Relaxed structures from a DFT study of these cases:
- the reaction Si* + F* + Al(CH3)3(g) → Si(CH3)* + AlF(CH3)2(g) at a top Si atom (originally bonded to 3 O and 1 F) on α-cristobalite SiO2(101) with 4.9 F per nm²
- the reaction Si* + F* + CH4(g) → Si(CH3)* + HF(g) at a top Si atom (originally bonded to 3 O and 1 F) on α-cristobalite SiO2(101) with 4.9 F per nm²
- a top Si atom (originally bonded to 3 O and 1 F) carrying 1 CH3 (the surface has 1 F fewer) on α-cristobalite SiO2(101) with 4.9 F per nm²

They can include metastable forms and reference structures, such as a clean host or a free molecule. Learned potentials proposed many of the starting structures, and made any amorphous part.

A slab (CF7H11O56Si32), relaxed in r2SCAN+rVV10 with the first 40 atoms held:
107
Lattice="12.8567 0 0 -2.0524 12.6918 0 0 0 27.5" pbc="T T F"
H 7.08 2.814 6
H 3.353 5.987 6
H -0.375 9.16 6
H 8.755 12.333 6
H 1.73 0.184 6.474
H 10.859 3.357 6.474
H 7.132 6.53 6.474
H 3.405 9.703 6.474
O 5.86 1.102 7.332
O 2.133 4.275 7.332
O 11.262 7.448 7.332
O 7.535 10.621 7.332
Si 6.589 2.542 7.355
Si 2.862 5.715 7.355
Si -0.866 8.888 7.355
Si 8.264 12.061 7.355
Si 2.254 0.295 7.843
O 9.267 0.518 7.773
Si 11.383 3.467 7.843
O 5.539 3.691 7.773
Si 7.656 6.64 7.843
O 1.812 6.864 7.773
Si 3.929 9.813 7.843
O 10.941 10.037 7.773
O 0 2.816 7.898
O 9.129 5.989 7.898
O 5.402 9.162 7.898
O 1.675 12.335 7.898
Si 5.232 0.017 8.345
O 2.383 1.84 8.29
Si 1.505 3.19 8.345
O 11.512 5.013 8.29
Si 10.634 6.363 8.345
O 7.785 8.186 8.29
Si 6.907 9.536 8.345
O 4.058 11.358 8.29
O 7.806 2.577 8.414
O 4.078 5.75 8.414
O 0.351 8.923 8.414
O 9.481 12.096 8.414
Si 9.104 1.72 8.844
Si 5.375 4.89 8.847
Si 1.649 8.065 8.845
Si 10.779 11.238 8.844
O 10.407 2.674 8.866
O 6.68 5.846 8.864
O 2.953 9.02 8.865
O -0.774 12.192 8.866
O 5.266 0.649 9.831
O 1.54 3.82 9.831
O 10.663 6.989 9.835
O 6.936 10.164 9.834
O 8.906 1.124 10.33
O 5.169 4.296 10.329
O 1.446 7.477 10.333
O 10.575 10.646 10.33
Si 4.694 0.391 11.316
O 0.225 2.126 11.316
Si 0.993 3.553 11.326
O 9.348 5.295 11.324
Si 10.105 6.722 11.324
O 5.638 8.459 11.326
Si 6.38 9.894 11.324
O 1.904 11.641 11.308
O 3.657 1.547 11.724
O -0.055 4.718 11.719
O 9.071 7.891 11.73
O 5.336 11.054 11.731
Si 9.506 1.287 11.822
Si 5.765 4.442 11.826
Si 2.054 7.635 11.823
Si -1.672 10.807 11.819
O 10.977 0.628 11.907
O 7.241 3.786 11.889
O 3.522 6.973 11.897
O -0.204 10.144 11.895
O 9.649 2.842 12.233
O 5.922 6.001 12.231
O 2.201 9.191 12.235
O -1.524 12.363 12.228
Si 12.49 1.005 12.303
Si 8.745 4.171 12.307
Si 5.034 7.336 12.31
Si 1.307 10.525 12.299
O 5.908 0.412 12.385
O 2.19 3.583 12.397
O 11.316 6.753 12.39
O 7.593 9.937 12.387
O 8.517 0.517 12.832
O 4.788 3.679 12.844
Si -0.226 5.913 12.789
O 1.065 6.872 12.837
Si 8.902 9.093 12.794
O 10.198 10.043 12.837
Si 5.165 12.262 12.788
Si 3.483 2.707 12.868
F 12.548 1.557 13.778
F 8.782 4.729 13.777
F 5.076 7.896 13.78
F 1.345 11.099 13.766
F -0.422 5.315 14.225
F 8.698 8.501 14.231
F 4.957 11.678 14.229
C 3.246 1.999 14.535
H 2.37 1.349 14.562
H 4.115 1.407 14.83
H 3.103 2.788 15.276
